Relaxed point defects in Ca3Mg2Au2P4 (P-3m1)

Each is one defect in a periodic cell, named by the atoms that it adds and removes. Nearby atoms may have rearranged, and its site needn't be the most stable one. Unless it was free, the lattice is the bulk crystal's, which may come from another functional.

P in place of one Ca atom (Au14Ca20Mg14P29, charge -5), relaxed in r2SCAN:
77
Lattice="-8.505 -7.3655 0 -10.6312 3.6828 0 0 0 -14.8849" pbc="T T T"
Ca -10.804 -3.658 -14.878
Ca -14.991 -3.683 -14.816
Ca -8.506 -0.144 -14.787
Ca -12.753 -0.032 -14.828
Ca -4.139 0.006 -14.82
P -8.52 -4.95 -14.173
P -8.477 2.391 -12.954
P -12.694 -4.98 -12.858
Au -8.499 -2.72 -12.852
Au -4.2 -2.437 -12.857
P -14.973 -1.262 -12.863
P -2.093 -1.268 -12.927
Au -6.328 1.181 -12.889
Au -10.418 -6.107 -12.831
Au -12.841 -2.462 -12.834
Au -17.187 -2.417 -12.847
P -10.656 -1.351 -12.8
P -6.401 -1.331 -12.842
Au -10.583 1.187 -12.822
P -8.499 -5.172 -11.409
Ca -15.037 -3.663 -10.921
Ca -8.514 -0.142 -10.914
Ca -12.724 0.002 -10.878
Ca -4.12 0.041 -10.919
Ca -10.703 -3.701 -10.773
Ca -6.311 -3.693 -10.797
P -4.209 -2.444 -9.077
P -10.65 1.132 -9.077
P -6.429 1.216 -9.13
P -10.829 -6.139 -8.968
P -16.834 -2.475 -8.974
P -12.764 -2.449 -9.047
P -8.488 -2.423 -9.018
Mg -8.506 -5.079 -8.715
Mg -6.363 -1.222 -8.358
Mg -2.051 -1.189 -8.41
Mg -8.594 2.461 -8.443
Mg -12.86 -4.906 -8.316
Mg -10.611 -1.26 -8.306
Mg -14.828 -1.214 -8.288
Mg -10.674 -6.116 -6.483
Mg -16.985 -2.454 -6.487
Mg -8.487 -2.521 -6.5
Mg -4.217 -2.436 -6.476
Mg -10.644 1.181 -6.495
Mg -6.438 1.22 -6.508
Mg -12.754 -2.463 -6.436
P -8.504 -4.949 -5.785
P -12.827 -4.904 -5.675
P -10.626 -1.27 -5.673
P -14.849 -1.201 -5.657
P -6.36 -1.234 -5.727
P -2.107 -1.242 -5.714
P -8.533 2.426 -5.732
Ca -8.509 -7.304 -3.969
Ca -14.913 -3.724 -3.951
Ca -6.444 -3.745 -3.952
Ca -8.506 -0.025 -3.969
Ca -4.265 -0.019 -3.96
Ca -10.555 -3.759 -3.937
Ca -12.754 -0.013 -3.929
P -10.654 -6.159 -2.222
P -16.99 -2.497 -2.214
P -8.482 -2.443 -2.211
Au -12.789 -4.952 -1.959
P -12.757 -2.46 -1.979
P -4.242 -2.469 -2.022
Au -14.904 -1.288 -1.974
Au -10.628 -1.285 -1.974
Au -6.379 -1.255 -1.966
Au -2.135 -1.264 -1.98
P -10.631 1.193 -2.045
P -6.373 1.209 -2.011
Au -8.522 2.374 -1.977
Au -8.517 -4.947 -1.828
Ca -6.241 -3.648 -0.007
Ca -10.62 3.475 -0.011

P in place of one Ca atom (Au14Ca20Mg14P29, charge -2, atomic moments summing to 0.5 μB), relaxed in r2SCAN:
77
Lattice="-8.505 -7.3655 0 -10.6312 3.6828 0 0 0 -14.8849" pbc="T T T"
Ca -14.926 -3.69 -14.854
Ca -12.744 -0.033 -14.859
Ca -4.207 -0.019 -14.855
Ca -10.625 3.616 -14.863
P -8.522 -4.83 -13.379
P -2.153 -1.327 -13.051
Au -8.515 -2.43 -12.987
P -8.466 2.37 -13.002
P -12.711 -4.943 -12.906
P -14.918 -1.275 -12.917
Au -6.316 1.225 -12.901
Au -10.63 -6.245 -12.803
Au -16.999 -2.525 -12.792
Au -12.771 -2.454 -12.808
Au -4.269 -2.476 -12.85
P -6.39 -1.25 -12.843
P -10.655 -1.231 -12.842
Au -10.614 1.279 -12.84
P -8.5 -5.831 -11.402
Ca -10.564 -3.768 -10.881
Ca -6.443 -3.765 -10.889
Ca -14.931 -3.683 -10.851
Ca -12.714 0.016 -10.87
Ca -8.531 -0.013 -10.897
Ca -4.23 0.008 -10.86
P -12.749 -2.467 -9.108
P -8.489 -2.477 -9.124
P -4.22 -2.446 -9.131
P -10.639 1.129 -9.098
P -6.429 1.221 -9.128
P -10.79 -6.121 -9.015
P -16.857 -2.448 -9.01
Mg -8.503 -5.066 -8.595
Mg -10.612 -1.281 -8.352
Mg -6.374 -1.246 -8.389
Mg -2.043 -1.188 -8.434
Mg -8.603 2.482 -8.434
Mg -12.832 -4.903 -8.32
Mg -14.827 -1.202 -8.323
Mg -10.67 -6.12 -6.495
Mg -12.752 -2.464 -6.464
Mg -8.491 -2.53 -6.533
Mg -16.977 -2.443 -6.491
Mg -4.219 -2.43 -6.504
Mg -10.637 1.176 -6.513
Mg -6.433 1.219 -6.504
P -12.812 -4.91 -5.682
P -8.506 -4.944 -5.747
P -10.611 -1.28 -5.699
P -14.849 -1.204 -5.679
P -6.38 -1.249 -5.749
P -2.108 -1.235 -5.729
P -8.532 2.438 -5.728
Ca -14.908 -3.711 -3.961
Ca -10.613 -3.731 -3.955
Ca -6.394 -3.708 -3.964
Ca -12.747 -0.004 -3.954
Ca -8.504 -0.029 -3.973
Ca -4.259 -0.028 -3.968
Ca -0.01 -0.001 -3.983
P -10.637 -6.145 -2.044
Au -12.794 -4.959 -1.969
P -17.002 -2.457 -2.045
P -12.747 -2.466 -1.997
P -8.492 -2.464 -1.993
P -4.249 -2.459 -2.043
Au -14.88 -1.272 -1.979
Au -10.634 -1.27 -1.972
Au -6.388 -1.259 -1.957
Au -2.136 -1.267 -1.965
P -10.628 1.216 -2.016
P -6.384 1.215 -2.047
Au -8.525 2.423 -1.985
Au -8.524 -4.951 -1.924
Ca -10.751 -3.692 -0.018
Ca -6.282 -3.699 -0.028
Ca -8.521 0.018 -0.008

P in place of one Au atom (Au13Ca21Mg14P29, charge -2), relaxed in r2SCAN:
77
Lattice="-8.505 -7.3655 0 -10.6312 3.6828 0 0 0 -14.8849" pbc="T T T"
Ca -14.831 -3.69 -14.881
Au -12.709 -2.437 -12.97
Au -8.491 -2.445 -12.953
Au -4.268 -2.443 -12.96
Au -10.624 -6.115 -12.938
P -12.762 -4.92 -12.857
Au -16.987 -2.434 -12.924
P -14.876 -1.247 -12.865
P -10.629 -1.233 -12.871
P -6.395 -1.241 -12.862
P -2.15 -1.241 -12.861
Au -6.371 1.248 -12.916
Au -10.625 1.273 -12.942
P -8.509 -4.933 -12.835
P -8.513 2.444 -12.842
Ca -10.635 -3.671 -10.954
Ca -12.763 0.002 -10.955
Ca -14.868 -3.671 -10.944
Ca -6.374 -3.671 -10.949
Ca -8.516 0.005 -10.948
Ca -4.254 -0.004 -10.948
Ca -0.005 0.001 -10.943
P -10.639 -6.144 -9.157
P -17.009 -2.453 -9.158
P -8.515 -2.45 -9.156
P -12.758 -2.454 -9.143
P -4.266 -2.457 -9.143
P -10.642 1.233 -9.146
P -6.384 1.227 -9.148
Mg -12.761 -4.914 -8.385
Mg -8.512 -4.91 -8.404
Mg -14.88 -1.229 -8.379
Mg -10.637 -1.221 -8.378
Mg -6.391 -1.228 -8.381
Mg -2.143 -1.235 -8.381
Mg -8.51 2.456 -8.388
Mg -10.638 -6.134 -6.509
Mg -12.746 -2.456 -6.487
Mg -8.518 -2.454 -6.504
Mg -4.286 -2.456 -6.483
Mg -17.012 -2.447 -6.519
Mg -6.39 1.23 -6.503
Mg -10.638 1.25 -6.491
P -12.754 -4.912 -5.763
P -8.508 -4.911 -5.802
P -14.889 -1.23 -5.754
P -10.636 -1.22 -5.757
P -6.404 -1.228 -5.753
P -2.148 -1.22 -5.76
P -8.511 2.473 -5.761
Ca -14.855 -3.684 -3.982
Ca -12.771 0.035 -3.974
Ca -8.529 -0.019 -3.965
Ca -8.532 -7.253 -3.899
Ca -4.271 0.02 -3.948
Ca -10.491 -3.756 -3.833
Ca -6.508 -3.78 -3.842
P -10.789 -6.084 -2.009
P -7.972 -5.327 -1.976
Au -12.858 -4.879 -2.001
P -12.728 -2.455 -2.027
P -4.271 -2.428 -2
P -8.602 -2.29 -2.024
Au -6.383 -1.265 -1.998
Au -14.773 -1.161 -1.988
Au -2.167 -1.171 -1.998
Au -10.736 -1.121 -2.001
P -6.395 1.189 -2.011
P -10.69 1.318 -2.024
Au -8.507 2.325 -1.993
P -16.685 -2.63 -1.949
Ca -10.43 -3.776 -0.181
Ca -8.519 -7.265 -0.075
Ca -6.478 -3.771 -0.126
Ca -12.763 0.044 -0.016
Ca -8.529 -0.013 -0.031
Ca -4.269 0.028 -0.047

P in place of one Au atom (Au13Ca21Mg14P29, charge -1, atomic moments summing to 0.5 μB), loosely relaxed in r2SCAN:
77
Lattice="-8.505 -7.3655 0 -10.6312 3.6828 0 0 0 -14.8849" pbc="T T T"
Ca -14.856 -3.67 -14.872
Ca -12.747 0.036 -14.88
Au -12.712 -2.44 -12.962
Au -10.623 -6.121 -12.919
P -12.761 -4.921 -12.874
Au -16.991 -2.431 -12.914
Au -8.495 -2.44 -12.935
Au -4.261 -2.444 -12.948
P -14.877 -1.248 -12.876
P -10.631 -1.235 -12.873
P -6.393 -1.242 -12.878
P -2.147 -1.244 -12.863
Au -10.621 1.27 -12.924
Au -6.367 1.25 -12.915
P -8.511 2.446 -12.861
P -8.511 -4.93 -12.827
Ca -14.865 -3.671 -10.934
Ca -10.638 -3.668 -10.939
Ca -6.371 -3.668 -10.935
Ca -12.76 0 -10.941
Ca -8.51 0.006 -10.935
Ca -4.255 -0.005 -10.936
Ca -0.002 0.001 -10.926
P -10.638 -6.143 -9.161
P -17.005 -2.454 -9.162
P -8.513 -2.451 -9.158
P -12.756 -2.455 -9.143
P -4.262 -2.457 -9.145
P -10.636 1.232 -9.148
P -6.38 1.225 -9.15
Mg -12.76 -4.913 -8.386
Mg -8.509 -4.912 -8.41
Mg -14.878 -1.229 -8.382
Mg -10.635 -1.221 -8.381
Mg -6.388 -1.23 -8.383
Mg -2.138 -1.235 -8.386
Mg -8.504 2.454 -8.392
Mg -10.64 -6.138 -6.525
Mg -17.006 -2.451 -6.531
Mg -12.743 -2.457 -6.492
Mg -8.516 -2.453 -6.517
Mg -4.277 -2.454 -6.492
Mg -10.635 1.245 -6.504
Mg -6.383 1.229 -6.509
P -12.751 -4.912 -5.757
P -8.506 -4.914 -5.802
P -14.886 -1.227 -5.753
P -10.63 -1.224 -5.75
P -6.399 -1.231 -5.752
P -2.138 -1.221 -5.757
P -8.509 2.468 -5.759
Ca -14.868 -3.675 -4.003
Ca -12.756 0.024 -3.993
Ca -8.523 -0.004 -3.991
Ca -4.272 0.008 -3.963
Ca -8.531 -7.268 -3.945
Ca -10.507 -3.789 -3.879
Ca -6.483 -3.768 -3.91
P -10.805 -6.105 -2.013
P -8.116 -5.277 -1.975
Au -12.877 -4.882 -1.995
P -16.751 -2.527 -1.997
P -12.743 -2.46 -2.022
P -4.258 -2.409 -2.01
P -8.545 -2.349 -2.027
Au -6.389 -1.264 -1.994
Au -10.692 -1.196 -1.994
Au -2.127 -1.186 -1.99
Au -14.759 -1.134 -1.981
P -6.422 1.207 -2.025
P -10.66 1.277 -2.011
Au -8.518 2.402 -1.992
Ca -10.467 -3.801 -0.121
Ca -6.469 -3.757 -0.066
Ca -8.521 -7.285 -0.025
Ca -8.525 0.004 -0.006
Ca -4.273 0.019 -0.031

Ca in place of one P atom (Au14Ca22Mg14P27, charge +1), loosely relaxed in r2SCAN:
77
Lattice="-8.505 -7.3655 0 -10.6312 3.6828 0 0 0 -14.8849" pbc="T T T"
Ca -14.919 -3.667 -14.88
Ca -6.139 -3.523 -14.859
Ca -12.745 0.031 -14.877
Ca -8.458 -0.042 -14.867
Ca -8.724 -5.049 -13.79
P -12.746 -4.769 -12.881
Au -8.5 -2.482 -12.877
P -14.912 -1.185 -12.884
P -10.642 -1.164 -12.867
P -6.329 -1.189 -12.867
P -2.056 -1.229 -12.875
Au -6.272 1.244 -12.888
P -8.415 2.427 -12.877
Au -17.036 -2.467 -12.834
Au -4.189 -2.404 -12.834
Au -12.809 -2.333 -12.831
Au -10.562 1.239 -12.832
Au -10.926 -6.264 -12.729
Ca -6.401 -3.681 -10.976
Ca -14.882 -3.687 -10.869
Ca -10.668 -3.59 -10.901
Ca -12.742 0.029 -10.863
Ca -8.469 0.003 -10.889
Ca -10.59 3.616 -10.855
Ca -4.352 -0.054 -10.788
P -10.626 -6.134 -9.166
P -17.015 -2.46 -9.138
P -8.509 -2.457 -9.14
P -4.257 -2.455 -9.117
P -12.769 -2.442 -9.122
P -10.621 1.22 -9.11
P -6.383 1.226 -9.102
Mg -12.746 -4.904 -8.37
Mg -8.505 -4.911 -8.388
Mg -14.9 -1.224 -8.372
Mg -10.627 -1.232 -8.358
Mg -2.123 -1.225 -8.363
Mg -6.395 -1.252 -8.348
Mg -8.502 2.454 -8.346
Mg -10.626 -6.134 -6.519
Mg -17.01 -2.451 -6.504
Mg -8.511 -2.466 -6.503
Mg -4.254 -2.454 -6.494
Mg -12.756 -2.45 -6.496
Mg -10.628 1.231 -6.482
Mg -6.371 1.227 -6.489
P -12.741 -4.913 -5.737
P -8.507 -4.917 -5.729
P -14.889 -1.23 -5.737
P -10.626 -1.235 -5.73
P -6.384 -1.239 -5.728
P -2.125 -1.214 -5.731
P -8.499 2.463 -5.723
Ca -8.498 -7.343 -3.976
Ca -14.853 -3.687 -3.999
Ca -10.612 -3.714 -3.965
Ca -6.397 -3.713 -3.962
Ca -12.774 0.001 -4.005
Ca -8.49 -0.014 -4.014
Ca -4.262 -0.008 -3.99
P -12.77 -2.416 -2.071
Au -10.628 -1.225 -2.068
P -10.606 1.224 -2.094
Au -8.458 2.406 -2.076
Au -12.755 -4.932 -1.989
P -17.009 -2.445 -1.967
P -4.23 -2.431 -2.032
Au -6.402 -1.253 -2.021
Au -14.906 -1.249 -2
Au -2.128 -1.236 -2.021
P -6.34 1.228 -2.043
P -8.496 -2.463 -1.946
P -10.599 -6.108 -1.85
Au -8.501 -4.939 -1.78
Ca -10.944 -3.365 -0.052
Ca -10.495 3.259 -0.103
Ca -4.263 -0.015 -0.028

Ca in place of one P atom (Au14Ca22Mg14P27, charge +3), loosely relaxed in r2SCAN:
77
Lattice="-8.505 -7.3655 0 -10.6312 3.6828 0 0 0 -14.8849" pbc="T T T"
Ca -8.495 -4.692 -13.635
P -12.764 -4.913 -12.866
Au -12.923 -2.469 -12.86
Au -4.154 -2.443 -12.854
P -10.793 -1.292 -12.862
P -6.276 -1.269 -12.874
P -14.94 -1.183 -12.889
P -2.063 -1.237 -12.884
Au -10.571 1.139 -12.855
Au -6.326 1.163 -12.905
P -8.472 2.407 -12.873
Au -10.714 -6.176 -12.85
Au -16.949 -2.534 -12.84
Au -8.527 -2.038 -12.827
Ca -14.883 -3.736 -10.8
Ca -10.76 -3.637 -10.809
Ca -6.262 -3.642 -10.802
Ca -12.751 0 -10.812
Ca -4.263 -0.011 -10.806
Ca -10.637 3.606 -10.833
Ca -8.479 0.098 -10.732
P -10.63 -6.136 -9.152
P -8.503 -2.464 -9.179
P -17.014 -2.454 -9.15
P -12.774 -2.457 -9.104
P -4.237 -2.453 -9.103
P -10.63 1.224 -9.103
P -6.375 1.225 -9.091
Mg -8.508 -4.914 -8.381
Mg -12.751 -4.919 -8.324
Mg -14.889 -1.237 -8.33
Mg -10.63 -1.239 -8.34
Mg -6.379 -1.242 -8.333
Mg -2.121 -1.222 -8.33
Mg -8.508 2.473 -8.315
Mg -10.625 -6.136 -6.5
Mg -12.754 -2.461 -6.472
Mg -8.508 -2.468 -6.511
Mg -4.253 -2.46 -6.472
Mg -17.017 -2.443 -6.496
Mg -10.631 1.231 -6.472
Mg -6.38 1.223 -6.474
P -12.745 -4.921 -5.722
P -8.508 -4.909 -5.732
P -14.893 -1.235 -5.725
P -10.618 -1.241 -5.73
P -6.395 -1.246 -5.727
P -2.122 -1.218 -5.723
P -8.509 2.468 -5.717
Ca -8.512 -7.319 -3.988
Ca -14.872 -3.701 -4.038
Ca -10.602 -3.718 -3.982
Ca -6.414 -3.714 -3.982
Ca -12.752 -0.01 -4.032
Ca -8.507 -0.001 -4.032
Ca -4.269 -0.026 -4.032
Au -12.783 -4.964 -2.072
P -12.765 -2.436 -2.107
P -4.217 -2.429 -2.099
Au -14.888 -1.276 -2.075
Au -10.619 -1.251 -2.054
Au -6.405 -1.245 -2.054
Au -2.126 -1.237 -2.066
P -10.619 1.218 -2.057
P -6.377 1.231 -2.061
Au -8.505 2.454 -2.09
P -10.611 -6.115 -1.915
P -17.024 -2.425 -1.929
P -8.493 -2.473 -1.823
Au -8.522 -4.939 -1.673
Ca -14.924 -3.723 -0.079
Ca -11.029 -3.523 -0.123
Ca -5.993 -3.52 -0.141
Ca -12.742 0.011 -0.071
Ca -4.23 -0.007 -0.075
Ca -8.477 0.068 -0.136
Ca -10.618 3.355 -0.085

Ca in place of one P atom (Au14Ca22Mg14P27, charge -1), loosely relaxed in r2SCAN:
77
Lattice="-8.505 -7.3655 0 -10.6312 3.6828 0 0 0 -14.8849" pbc="T T T"
Ca -6.241 -3.583 -14.873
Ca -8.747 -5.063 -13.332
Au -6.241 1.241 -12.953
P -12.74 -4.745 -12.873
Au -4.206 -2.433 -12.874
Au -12.769 -2.321 -12.918
P -2.058 -1.266 -12.88
P -14.894 -1.211 -12.894
P -10.625 -1.162 -12.901
P -6.324 -1.192 -12.885
Au -10.55 1.246 -12.927
P -8.396 2.405 -12.909
Au -11.037 -6.342 -12.71
Au -16.995 -2.502 -12.685
Au -8.488 -2.431 -12.73
Ca -14.839 -3.691 -10.896
Ca -6.365 -3.684 -10.943
Ca -10.712 -3.56 -10.867
Ca -12.735 0.01 -10.918
Ca -8.469 0.028 -10.916
Ca -4.394 -0.1 -10.794
Ca -10.582 3.542 -10.831
P -10.628 -6.144 -9.174
P -17.001 -2.476 -9.117
P -4.257 -2.467 -9.115
P -12.768 -2.442 -9.111
P -8.513 -2.448 -9.12
P -10.622 1.206 -9.112
P -6.382 1.221 -9.115
Mg -12.746 -4.912 -8.366
Mg -8.499 -4.914 -8.395
Mg -14.896 -1.234 -8.357
Mg -2.131 -1.237 -8.362
Mg -6.4 -1.253 -8.337
Mg -10.626 -1.229 -8.341
Mg -8.494 2.447 -8.338
Mg -10.623 -6.134 -6.508
Mg -17.005 -2.454 -6.484
Mg -8.512 -2.454 -6.482
Mg -4.26 -2.458 -6.483
Mg -12.748 -2.447 -6.481
Mg -10.63 1.245 -6.474
Mg -6.369 1.23 -6.488
P -12.744 -4.907 -5.759
P -8.505 -4.911 -5.769
P -2.129 -1.22 -5.758
P -14.879 -1.224 -5.74
P -10.634 -1.218 -5.741
P -6.375 -1.23 -5.747
P -8.497 2.457 -5.746
Ca -14.865 -3.677 -3.988
Ca -12.773 0.016 -3.98
Ca -8.49 0.006 -4.016
Ca -4.249 0.003 -3.99
Ca -8.509 -7.255 -3.927
Ca -10.546 -3.735 -3.928
Ca -6.459 -3.734 -3.923
P -8.499 -2.453 -2.189
P -17.035 -2.445 -2.152
P -10.603 -6.109 -2.128
Au -10.615 -1.203 -2.079
P -10.618 1.25 -2.105
P -6.347 1.241 -2.079
Au -8.468 2.42 -2.068
Au -12.749 -4.92 -2.002
P -12.759 -2.411 -2.043
P -4.239 -2.443 -2.019
Au -14.919 -1.258 -2.005
Au -6.404 -1.239 -2.03
Au -2.138 -1.211 -2.017
Au -8.535 -4.919 -1.285
Ca -10.814 -3.426 -0.092
Ca -12.738 0.033 -0.056
Ca -4.264 -0.034 -0.109
Ca -10.505 3.406 -0.122
Ca -14.927 -3.643 -0.034
Ca -8.461 -0.045 -0.033

Ca in place of one P atom (Au14Ca22Mg14P27, charge -3), loosely relaxed in r2SCAN:
77
Lattice="-8.505 -7.3655 0 -10.6312 3.6828 0 0 0 -14.8849" pbc="T T T"
Ca -6.227 -3.578 -14.844
Ca -8.696 -5.015 -13.294
P -12.709 -4.817 -13.061
P -10.615 -1.155 -12.969
P -2.097 -1.214 -13.027
Au -6.264 1.253 -12.95
Au -12.742 -2.37 -12.895
Au -4.181 -2.446 -12.9
P -14.851 -1.22 -12.864
P -6.285 -1.181 -12.852
Au -10.595 1.263 -12.916
P -8.419 2.387 -12.894
Au -16.971 -2.505 -12.702
Au -8.472 -2.392 -12.723
Au -10.865 -6.244 -12.442
Ca -6.347 -3.667 -10.961
Ca -12.754 0.032 -10.96
Ca -14.828 -3.701 -10.941
Ca -10.699 -3.637 -10.87
Ca -8.467 0.047 -10.938
Ca -10.657 3.613 -10.86
Ca -4.345 -0.086 -10.801
P -17.013 -2.465 -9.108
P -12.776 -2.453 -9.122
P -8.523 -2.464 -9.104
P -4.26 -2.476 -9.097
P -10.642 1.21 -9.121
P -6.39 1.226 -9.122
P -10.674 -6.169 -9.018
Mg -8.525 -4.927 -8.382
Mg -6.405 -1.253 -8.368
Mg -14.895 -1.24 -8.368
Mg -10.634 -1.229 -8.37
Mg -8.51 2.451 -8.369
Mg -12.76 -4.916 -8.343
Mg -2.138 -1.245 -8.335
Mg -10.657 -6.152 -6.451
Mg -17.014 -2.458 -6.49
Mg -8.521 -2.46 -6.493
Mg -4.269 -2.465 -6.485
Mg -12.762 -2.448 -6.491
Mg -10.639 1.227 -6.488
Mg -6.387 1.228 -6.504
P -10.644 -1.229 -5.751
P -6.381 -1.227 -5.759
P -8.511 2.447 -5.758
P -12.783 -4.894 -5.733
P -8.507 -4.913 -5.748
P -2.13 -1.256 -5.728
P -14.887 -1.225 -5.743
Ca -14.877 -3.681 -3.987
Ca -12.783 0.003 -3.98
Ca -8.493 -0.005 -4.016
Ca -4.263 -0.005 -3.975
Ca -8.506 -7.269 -3.931
Ca -10.555 -3.73 -3.932
Ca -6.464 -3.727 -3.918
P -10.609 -6.115 -2.233
P -17.027 -2.459 -2.202
P -8.497 -2.437 -2.219
P -12.765 -2.408 -2.064
Au -10.617 -1.196 -2.084
P -6.346 1.238 -2.061
P -10.618 1.251 -2.122
Au -8.467 2.409 -2.065
Au -12.748 -4.921 -2.013
P -4.241 -2.445 -2.036
Au -14.927 -1.258 -2.01
Au -6.389 -1.231 -1.992
Au -2.142 -1.217 -2.029
Au -8.53 -4.925 -1.233
Ca -10.811 -3.432 -0.114
Ca -10.507 3.407 -0.116
Ca -14.931 -3.643 -0.022
Ca -12.737 0.009 -0.04
Ca -8.461 -0.033 -0.006
Ca -4.166 0.022 -0.015

Ca in place of one P atom (Au14Ca22Mg14P27, charge +2, atomic moments summing to 0.5 μB), relaxed in r2SCAN:
77
Lattice="-8.505 -7.3655 0 -10.6312 3.6828 0 0 0 -14.8849" pbc="T T T"
Ca -8.569 -4.892 -13.728
P -12.752 -4.838 -12.873
P -14.912 -1.173 -12.887
P -10.688 -1.224 -12.871
P -6.307 -1.219 -12.878
P -2.064 -1.229 -12.886
Au -6.307 1.21 -12.901
P -8.446 2.425 -12.874
Au -10.812 -6.217 -12.827
Au -16.958 -2.504 -12.824
Au -12.847 -2.387 -12.843
Au -4.18 -2.411 -12.841
Au -8.495 -2.313 -12.801
Au -10.574 1.198 -12.841
Ca -6.332 -3.653 -10.885
Ca -10.7 -3.616 -10.858
Ca -14.871 -3.714 -10.829
Ca -12.745 0.016 -10.839
Ca -4.3 -0.018 -10.811
Ca -8.478 0.053 -10.821
Ca -10.619 3.616 -10.845
P -10.627 -6.133 -9.159
P -17.014 -2.454 -9.147
P -8.506 -2.454 -9.15
P -4.251 -2.451 -9.116
P -12.767 -2.449 -9.116
P -10.626 1.225 -9.11
P -6.379 1.229 -9.102
Mg -8.505 -4.908 -8.383
Mg -14.893 -1.228 -8.354
Mg -12.747 -4.911 -8.346
Mg -10.627 -1.232 -8.347
Mg -6.386 -1.241 -8.342
Mg -2.126 -1.223 -8.348
Mg -8.506 2.465 -8.335
Mg -10.626 -6.134 -6.509
Mg -12.758 -2.454 -6.485
Mg -8.51 -2.463 -6.503
Mg -4.254 -2.456 -6.484
Mg -17.015 -2.448 -6.502
Mg -10.632 1.231 -6.479
Mg -6.378 1.226 -6.484
P -12.746 -4.915 -5.73
P -8.507 -4.913 -5.729
P -14.895 -1.231 -5.731
P -10.625 -1.237 -5.726
P -6.389 -1.24 -5.725
P -2.123 -1.216 -5.726
P -8.507 2.465 -5.721
Ca -8.504 -7.333 -3.978
Ca -14.872 -3.697 -4.015
Ca -10.608 -3.718 -3.972
Ca -6.408 -3.713 -3.969
Ca -12.766 -0.009 -4.018
Ca -8.504 -0.006 -4.017
Ca -4.268 -0.016 -4.013
P -12.77 -2.429 -2.088
P -4.229 -2.433 -2.071
Au -10.626 -1.246 -2.055
Au -2.134 -1.243 -2.051
P -10.617 1.213 -2.07
Au -8.491 2.424 -2.066
Au -12.775 -4.951 -2.035
Au -14.9 -1.268 -2.036
Au -6.41 -1.244 -2.041
P -6.366 1.231 -2.048
P -10.611 -6.116 -1.889
P -8.497 -2.473 -1.883
P -17.021 -2.438 -1.93
Au -8.517 -4.943 -1.732
Ca -10.995 -3.46 -0.085
Ca -6.049 -3.5 -0.066
Ca -4.257 -0.008 -0.057
Ca -10.587 3.297 -0.099
Ca -14.917 -3.697 -0.037
Ca -12.742 0.019 -0.032
Ca -8.479 -0.012 -0.036

Ca in place of one P atom (Au14Ca22Mg14P27, charge -2, atomic moments summing to 0.4 μB), relaxed in r2SCAN:
77
Lattice="-8.505 -7.3655 0 -10.6312 3.6828 0 0 0 -14.8849" pbc="T T T"
Ca -6.23 -3.575 -14.864
Ca -8.711 -5.037 -13.303
P -12.73 -4.774 -12.953
Au -4.191 -2.435 -12.877
Au -12.755 -2.339 -12.908
P -14.872 -1.21 -12.893
P -10.614 -1.161 -12.939
P -6.303 -1.188 -12.872
P -2.07 -1.242 -12.938
Au -6.257 1.244 -12.95
Au -10.566 1.252 -12.925
P -8.407 2.401 -12.907
Au -16.969 -2.506 -12.699
Au -8.475 -2.402 -12.736
Au -10.958 -6.295 -12.603
Ca -6.366 -3.683 -10.956
Ca -14.832 -3.701 -10.917
Ca -10.698 -3.61 -10.878
Ca -12.741 0.02 -10.94
Ca -8.469 0.038 -10.927
Ca -10.624 3.592 -10.855
Ca -4.373 -0.093 -10.803
P -10.66 -6.164 -9.098
P -17.007 -2.472 -9.114
P -8.519 -2.455 -9.112
P -4.265 -2.475 -9.109
P -12.771 -2.449 -9.118
P -10.631 1.209 -9.12
P -6.389 1.221 -9.115
Mg -12.753 -4.916 -8.355
Mg -8.517 -4.923 -8.397
Mg -14.895 -1.24 -8.361
Mg -10.63 -1.228 -8.355
Mg -8.503 2.449 -8.352
Mg -6.405 -1.254 -8.348
Mg -2.136 -1.244 -8.35
Mg -10.643 -6.146 -6.482
Mg -17.012 -2.457 -6.488
Mg -8.517 -2.457 -6.489
Mg -4.265 -2.463 -6.485
Mg -12.757 -2.449 -6.488
Mg -10.637 1.233 -6.483
Mg -6.38 1.228 -6.494
P -8.508 -4.913 -5.764
P -8.507 2.452 -5.751
P -12.764 -4.901 -5.745
P -14.884 -1.225 -5.739
P -10.64 -1.226 -5.746
P -6.378 -1.229 -5.75
P -2.13 -1.24 -5.743
Ca -14.873 -3.678 -3.986
Ca -12.777 0.011 -3.977
Ca -8.494 0.001 -4.014
Ca -4.252 0.001 -3.981
Ca -8.508 -7.258 -3.927
Ca -10.545 -3.736 -3.928
Ca -6.465 -3.733 -3.917
P -10.601 -6.109 -2.176
P -17.034 -2.448 -2.17
P -8.496 -2.447 -2.196
Au -10.616 -1.202 -2.081
P -6.345 1.242 -2.067
P -10.618 1.252 -2.113
Au -8.468 2.417 -2.066
Au -12.746 -4.921 -2.008
P -12.761 -2.409 -2.048
P -4.239 -2.44 -2.021
Au -14.923 -1.258 -2.005
Au -6.397 -1.232 -2.012
Au -2.14 -1.211 -2.019
Au -8.533 -4.922 -1.257
Ca -10.811 -3.437 -0.096
Ca -4.211 0 -0.055
Ca -10.513 3.411 -0.117
Ca -14.923 -3.649 -0.028
Ca -12.737 0.023 -0.048
Ca -8.46 -0.037 -0.021
